Relaxed structures from a DFT study of interstitial H near the interface of amorphous Al2O3 on amorphous InGaZn4O7

They can include metastable forms and reference structures, such as a clean host or a free molecule. Learned potentials proposed many of the starting structures, and made any amorphous part.

A periodic cell (Al104Ga22HIn22O310Zn88, charge +1), relaxed in HSE06:
547
Lattice="11 11 0 -11 11 0 0 0 25.5228" pbc="T T T"
Al -7.369 12.342 0.034
Al 3.618 12.339 0.021
Zn 3.554 15.397 0.027
Zn 3.589 4.356 0.07
O -2.442 7.737 0.148
Zn 0.545 1.297 0.194
Zn 2.316 6.9 0.23
O -5.463 14.883 0.171
O 5.5 14.883 0.154
O -2.437 18.773 0.172
Al -0.307 4.537 0.321
Zn 0.712 12.542 0.334
Al -0.326 15.636 0.343
Zn -5.911 8.623 0.355
Zn 5.115 8.632 0.369
Zn 2.234 17.992 0.368
Zn -0.482 18.934 0.428
O -3.953 9.732 0.55
Ga -4.337 11.498 0.496
Ga 6.641 11.5 0.502
Zn -0.564 7.656 0.617
O 6.999 9.732 0.568
In -3.446 5.801 0.651
O 3.209 8.803 0.745
In -3.433 16.836 0.668
O -7.793 8.842 0.765
O 3.001 5.618 1.414
O -4.983 7.197 1.415
O 6.009 7.204 1.424
Zn -2.362 13.295 1.431
Zn 8.614 13.29 1.428
O 2.994 16.62 1.417
O 3.949 12.848 1.68
O -7.036 12.871 1.688
O -0.572 1.55 1.83
O -0.53 12.571 1.861
O -3.237 3.994 2.053
O -0.124 4.469 2.101
O 0.817 7.591 2.108
In -3.259 8.449 2.103
In 7.751 8.458 2.111
O -4.118 12.358 2.102
O 6.861 12.371 2.104
O -3.213 14.975 2.068
O -0.125 15.495 2.12
O 0.87 18.616 2.095
In -5.265 14.197 2.272
In 5.707 14.2 2.263
Zn 4.459 6.53 2.387
Zn 4.455 17.528 2.377
O -2.288 6.598 2.503
O -2.355 17.586 2.543
Zn 1.365 5.708 2.558
Zn -8.631 8.92 2.613
Zn 2.349 8.886 2.594
Zn 1.37 16.719 2.578
Zn 10.735 10.898 2.823
O -1.465 9.395 2.922
O 1.705 10.687 2.914
Zn -0.228 10.918 2.884
O -1.465 20.366 2.948
O -9.313 10.7 3.008
Ga -7.944 11.969 3.044
Ga 3.058 11.951 3.049
Zn 0.339 2.79 3.153
Zn 0.347 13.826 3.196
O 4.874 4.879 3.305
O 4.866 15.88 3.303
Zn -0.502 18.712 3.549
In -2.05 4.836 3.627
Zn -0.519 7.737 3.603
O -7.209 7.918 3.616
O 3.775 7.921 3.614
O -4.056 9.575 3.619
O 6.947 9.584 3.631
In -2.063 15.836 3.646
O 2.185 2.459 3.79
O -6.596 11.023 3.839
O 2.19 13.446 3.797
O 4.406 11.017 3.85
Zn -4.696 11.651 3.852
Zn 6.308 11.65 3.859
O 1.958 5.469 4.435
Zn -5.724 8.95 4.441
Zn 5.269 8.956 4.44
O -5.443 13.548 4.361
O 5.54 13.55 4.359
O 1.962 16.466 4.448
In 3.439 3.868 4.636
Ga -2.38 10.01 4.572
Ga 8.629 10.009 4.59
In 3.44 14.861 4.644
O -0.791 3.394 4.675
O -0.792 14.408 4.704
Zn -5.254 5.723 4.834
O -0.73 11.154 4.819
O 10.265 11.158 4.795
Zn -5.247 16.721 4.839
O 0.905 8.377 4.9
O 0.916 19.377 4.874
O -1.033 6.282 5.023
O -1.036 17.306 5.018
Zn 2.595 7.324 5.084
Zn 2.605 18.325 5.081
O -3.422 5.03 5.261
Zn -10.032 10.309 5.299
O -3.335 11.418 5.348
O -3.421 16.027 5.288
Zn 0.911 10.28 5.435
O 7.661 11.422 5.358
O -4.665 7.372 5.563
O 6.337 7.376 5.559
In 0.393 4.821 5.731
O -2.063 8.598 5.703
Zn -6.742 11.484 5.723
Zn 4.252 11.484 5.73
In 0.39 15.844 5.747
O -2.081 19.622 5.764
Ga -2.892 6.86 5.899
Zn -1.589 12.548 5.95
Zn 9.415 12.548 5.937
Ga -2.888 17.868 5.909
O 4.641 4.641 6.087
O 4.644 15.643 6.088
O -5.921 9.75 6.198
O 5.064 9.744 6.207
O -8.588 11.236 6.212
O 2.408 11.234 6.232
In -4.554 14.224 6.189
In 6.445 14.224 6.183
In -0.296 7.891 6.639
In -0.277 18.927 6.607
O 1.814 3.592 6.677
O 1.814 14.601 6.684
O 3.241 7.733 6.853
Zn -4.377 10.814 6.913
Zn 6.62 10.807 6.914
O 3.246 18.738 6.852
Zn 1.526 1.671 7.046
O -5.629 12.464 7.021
O 5.369 12.465 7.022
Zn 1.532 12.683 7.057
O 8.187 13.466 7.141
Zn -5.669 8.145 7.24
Zn 5.34 8.135 7.238
O -2.816 13.455 7.151
O 0.57 6.138 7.433
O 0.708 9.493 7.442
Zn -8.216 9.598 7.45
O 0.562 17.166 7.43
O 0.725 20.501 7.44
Zn 2.811 9.59 7.455
O -0.297 1.48 7.596
O -0.292 12.477 7.604
O -2.233 6.951 7.712
O -2.257 17.922 7.725
Zn 4.687 5.119 7.977
Zn 4.69 16.126 7.975
Zn 2.336 6.785 8.243
O -4.743 15.047 8.194
O 6.26 15.051 8.19
Zn 2.332 17.796 8.241
O -4.235 9.646 8.443
O 6.759 9.639 8.444
Ga 1.973 3.844 8.534
O -5.387 6.763 8.54
O 5.604 6.758 8.542
Ga 1.977 14.852 8.541
Zn -1.293 2.863 8.552
Zn -6.759 12.192 8.583
Zn 4.242 12.198 8.589
Zn -1.292 13.864 8.558
Zn 0.04 21.839 8.649
Zn 0.045 10.842 8.663
Zn -4.001 13.376 8.814
Zn 7 13.378 8.807
Zn -3.688 16.632 8.845
Zn -3.691 5.631 8.856
O -7.159 10.309 8.929
O 3.843 10.316 8.939
O -8.436 13.13 8.901
O 2.565 13.137 8.909
Zn -0.735 5.713 8.983
Zn -0.748 16.726 8.973
O 3.121 5.128 9.124
In 8.329 8.521 9.147
O 3.125 16.136 9.123
In -2.673 8.528 9.159
O -2.206 4.476 9.344
O -2.208 15.473 9.348
O 0.404 4.007 9.438
O 0.401 15.02 9.431
O -1.485 10.132 9.704
O 9.509 10.132 9.697
O 2.344 7.762 9.847
O -5.309 12.407 9.939
O 5.695 12.413 9.937
O 2.348 18.757 9.853
Zn -5.297 10.247 10.093
Zn 5.704 10.244 10.094
O -2.433 13.048 10.085
O 8.567 13.05 10.081
O -0.541 7.132 10.277
O -9.825 10.968 10.253
O 1.179 10.97 10.262
O -0.544 18.134 10.278
O -3.454 7.091 10.416
Zn -5.467 7.282 10.404
Zn 5.535 7.279 10.406
O -3.456 18.095 10.416
In -8.148 9.619 10.696
In 2.855 9.618 10.704
Ga -2.427 11.378 10.83
Ga 8.571 11.378 10.825
In -8.853 12.693 10.981
In 2.151 12.696 10.99
Ga -2.568 3.681 11.116
Ga 1.099 7.27 11.072
Ga -2.572 14.682 11.118
Ga 1.096 18.27 11.072
Zn 3.48 5.102 11.242
O -6.235 8.847 11.242
O 4.766 8.844 11.246
Zn 3.477 16.107 11.244
Zn 0.419 4.401 11.404
Zn -0.208 9.977 11.416
O -3.808 10.371 11.36
O 7.186 10.382 11.366
Ga -5.592 13.472 11.401
Ga 5.412 13.474 11.401
O -4.39 14.893 11.363
O 6.614 14.896 11.359
Zn 0.412 15.405 11.399
Zn -0.211 20.975 11.405
O -7.293 14.18 11.503
O 3.712 14.184 11.509
Zn -2.008 6.959 11.737
Zn -2.012 17.961 11.736
O -1.392 4.935 11.848
O -7.519 11.319 11.825
O 3.486 11.32 11.827
O -6.047 6.147 11.948
O -1.398 15.937 11.851
O 4.952 6.144 11.951
O 1.718 5.777 12.055
O 1.208 8.817 12.055
O 1.714 16.776 12.055
O 1.204 19.819 12.05
O 0.737 2.656 12.165
O -1.204 11.432 12.181
O 9.796 11.432 12.173
O 0.734 13.66 12.163
O -1.582 8.654 12.658
O -1.587 19.656 12.656
Zn -4.526 5.3 12.783
Zn -4.526 16.298 12.787
O -2.533 2.639 12.896
O -2.536 13.637 12.896
Zn -6.266 7.855 12.982
Zn 4.738 7.852 12.985
Zn -3.244 9.586 13.03
Zn 7.752 9.586 13.03
Ga -0.806 1.976 13.13
O -5.367 12.63 13.137
O 5.636 12.631 13.136
Ga -0.806 12.981 13.133
Al -6.883 11.539 13.423
Al 4.122 11.539 13.427
O -2.995 6.24 13.614
O -2.999 17.24 13.62
Zn 0.032 8.582 13.705
Zn 0.028 19.585 13.7
Zn -1.329 5.287 13.803
Zn -1.331 16.289 13.804
O 3.016 7.54 13.89
O 3.013 18.54 13.887
Al 2.019 6.077 14.038
Al 2.012 17.078 14.04
O -4.654 8.331 14.102
O 6.343 8.325 14.112
Ga -3.881 13.419 14.12
Ga 7.119 13.421 14.118
Zn -6.686 14.255 14.087
Zn 4.309 14.26 14.081
Zn 1.572 2.695 14.153
O 2.737 4.438 14.239
O 0.237 6.672 14.245
Zn 1.57 13.695 14.157
O 2.728 15.437 14.238
O 0.23 17.674 14.24
O -6.77 9.991 14.34
O 4.23 9.991 14.343
O -7.808 12.667 14.295
O 3.193 12.667 14.294
O -4.811 15.065 14.345
O 6.185 15.066 14.34
O 0.196 1.255 14.432
O -0.451 3.741 14.395
O 0.201 12.251 14.429
O -0.459 14.738 14.398
O -3.781 10.639 14.614
O 7.217 10.633 14.618
O 1.243 20.635 14.85
Al -8.141 8.926 14.95
O 1.245 9.633 14.858
Al -3.434 7.316 14.972
Al 2.862 8.926 14.953
Al -3.431 18.317 14.98
Al -5.207 9.764 15.249
Al 5.792 9.76 15.256
Al -10.627 11.008 15.568
Al 0.373 11.009 15.571
O -3.201 12.887 15.775
O 7.798 12.884 15.771
O -1.973 7.834 15.851
O -1.966 18.837 15.851
O 4.356 5.693 16.021
O 1.839 6.014 16.002
O -1.281 10.427 15.967
O 9.72 10.429 15.972
Al -2.871 11.18 15.988
Al 8.129 11.178 15.988
O 4.345 16.691 16.014
O 1.827 17.014 15.998
Al -0.233 3.776 16.111
Al 0.205 6.705 16.065
Al -0.239 14.785 16.114
Al -5.102 15.772 16.062
Al 5.892 15.773 16.056
Al 0.193 17.712 16.063
Al 2.972 4.439 16.151
O -4.189 6.371 16.226
O -6.405 14.246 16.169
O 4.59 14.246 16.165
Al 2.964 15.44 16.151
O -4.168 17.367 16.246
O 1.501 3.266 16.266
O 1.493 14.266 16.267
O -0.89 5.422 16.587
O -7.818 8.416 16.593
O 3.185 8.414 16.597
O -5.665 11.165 16.555
O 5.329 11.162 16.557
O -0.904 16.428 16.586
O -4.655 8.893 16.697
O 6.344 8.892 16.705
O -3.605 4.154 16.972
Al -1.27 8.965 16.966
O -3.61 15.153 16.984
Al -1.268 19.968 16.973
O 0.327 8.185 17.074
O -10.084 11.548 17.068
O 0.904 11.55 17.075
Al -6.154 12.782 17.116
Al 4.838 12.781 17.11
O 0.329 19.19 17.072
O -1.147 2.878 17.243
O -1.149 13.882 17.246
Al 3.505 6.494 17.407
Al 3.503 17.496 17.403
Al 1.625 2.007 17.532
Al -2.452 5.364 17.527
Al 1.616 13.011 17.536
Al -3.033 13.541 17.525
Al 7.963 13.537 17.521
Al -2.471 16.383 17.53
O -3.264 10.997 17.731
O 7.732 10.997 17.729
Al -4.584 7.451 17.786
Al 6.413 7.458 17.803
Al 1.92 8.647 17.826
Al 1.92 19.651 17.827
O 3.073 4.729 17.938
O -7.709 12.539 17.948
O 3.282 12.534 17.942
O 3.068 15.731 17.936
Al -4.921 10.234 17.965
Al 6.075 10.239 17.972
O -4.828 13.332 18.217
O 6.166 13.334 18.206
O -5.985 6.568 18.436
O 5.013 6.567 18.448
O -3.227 6.586 18.556
O 2.409 7.194 18.629
O -3.229 17.603 18.58
O 2.418 18.2 18.626
O -1.511 9.432 18.669
O -1.515 20.429 18.673
O -8.792 10.034 18.837
O 2.205 10.029 18.838
O 1.097 2.943 18.929
O 1.09 13.948 18.933
Al -0.804 3.067 19.094
O -1.835 4.568 19.087
O -4.997 8.819 19.081
O 5.984 8.823 19.087
O -2.204 12.894 19.084
O 8.79 12.892 19.078
Al -0.807 14.085 19.093
O -1.841 15.58 19.087
Al -2.061 11.136 19.232
Al 8.936 11.133 19.233
Al -7.678 11.333 19.24
Al 3.321 11.334 19.241
O -5.92 11.117 19.31
O 5.079 11.127 19.314
Al 2.51 4.18 19.483
Al 2.504 15.191 19.486
Al -5.257 14.102 19.724
Al 5.728 14.096 19.712
O -4.56 4.689 20.048
O 1.141 5.285 20.082
Al -2.838 5.607 20.128
Al -5.815 5.936 20.072
Al 5.188 5.935 20.085
Al -1.003 8.489 20.05
O -7.051 14.117 20.117
O 3.936 14.109 20.105
O -4.552 15.696 20.063
O 1.135 16.305 20.066
Al -2.817 16.628 20.149
Al -0.992 19.504 20.066
O 0.721 8.401 20.167
O 0.733 19.411 20.155
Al 2.032 6.947 20.335
O -0.32 11.25 20.278
O 10.675 11.246 20.263
Al 2.028 17.965 20.33
Al -9.818 10.144 20.42
Al 1.181 10.138 20.412
O -1.701 6.994 20.453
O -1.664 17.997 20.469
Al -5.942 8.643 20.567
Al 5.038 8.645 20.571
O -3.237 10.815 20.562
O 7.755 10.811 20.557
O 3.57 16.58 20.637
O 3.568 5.588 20.651
Al -4.899 11.339 20.817
Al 6.101 11.342 20.835
O -8.545 11.415 20.784
O 2.45 11.406 20.788
O -0.471 3.015 20.935
O -0.484 14.046 20.936
O -7.67 8.337 20.974
O 3.306 8.338 20.975
O -5.09 13.056 21.144
O 5.894 13.061 21.138
O -5.138 7.152 21.189
O 5.838 7.16 21.205
Al 0.574 4.334 21.418
Al 0.559 15.376 21.411
O -1.479 9.19 21.632
O -1.481 20.19 21.643
Al -0.252 1.416 21.664
O -5.674 9.991 21.658
O 5.293 9.997 21.653
Al -0.263 12.448 21.656
Al 4.256 13.63 21.838
Al -6.728 13.631 21.851
O -2.638 5.515 22.009
O 2.175 14.773 22.031
O -2.631 16.551 22.024
O 2.191 3.767 22.06
O 1.832 6.641 22.146
O 1.841 17.646 22.134
Al -2.01 7.241 22.169
Al -2.591 10.504 22.229
Al 8.407 10.489 22.222
Al -1.974 18.301 22.189
O 0.968 10.043 22.374
O -10.044 10.075 22.357
Al 3.287 5.338 22.515
O -1.76 12.133 22.529
O 9.239 12.128 22.526
Al 3.279 16.339 22.497
Al -8.639 11.316 22.573
Al 2.346 11.334 22.573
Al -8.013 8.069 22.739
Al 2.957 8.077 22.732
O -7.029 12.147 22.771
O 3.947 12.163 22.786
O -6.278 15.085 22.821
O 4.701 15.071 22.821
O 1.079 1.613 22.916
O 1.062 12.624 22.909
O -0.219 4.791 22.953
O -3.364 7.939 22.995
O 7.631 7.934 23.009
O -4.127 11.301 23.042
O 6.841 11.318 23.002
O -0.212 15.822 22.958
Al -5.026 7.214 23.078
Al 5.967 7.226 23.088
O -6.784 6.823 23.159
O 4.19 6.848 23.187
O -0.586 7.439 23.226
Al -0.405 9.221 23.21
Al -2.052 4.56 23.334
Al -2.042 15.597 23.343
O -0.562 18.499 23.265
Al -5.915 10.567 23.381
Al 5.085 10.567 23.377
O -3.436 14.383 23.415
O 7.547 14.366 23.401
Al -0.379 20.312 23.36
O -7.726 9.845 23.474
O 3.272 9.852 23.482
Al 0.791 6.318 23.624
Al 7.903 12.649 23.554
Al -3.084 12.666 23.564
Al 0.825 17.371 23.647
Al 1.625 14.292 23.746
Al 1.656 3.242 23.768
O -1.968 9.922 23.893
O 8.969 9.95 23.888
Al -4.951 15.224 24.006
Al 6.034 15.209 23.993
O 2.287 5.108 24.099
O -5.233 8.859 24.086
O 5.758 8.875 24.082
O 2.28 16.095 24.076
O -4.456 5.869 24.2
O 1.865 7.93 24.197
O -4.477 16.889 24.218
O 1.945 18.876 24.208
Al -3.284 8.888 24.538
Al 7.706 8.894 24.547
O -7.967 13.734 24.753
O 2.945 13.726 24.797
Al -8.87 9.574 24.988
Al 2.19 9.572 24.988
O 0.401 3.128 25.084
O -1.919 4.73 25.113
O 0.253 9.454 25.087
O -5.938 11.407 25.083
O 5.044 11.407 25.076
O 0.373 14.228 25.08
O -1.93 15.777 25.121
O 0.306 20.553 25.07
O -2.942 12.462 25.284
O 8.015 12.472 25.277
O 0.359 6.106 25.4
H -0.336 10.154 25.384
O 0.348 17.184 25.415
O -8.813 11.321 25.48
O 2.142 11.308 25.475
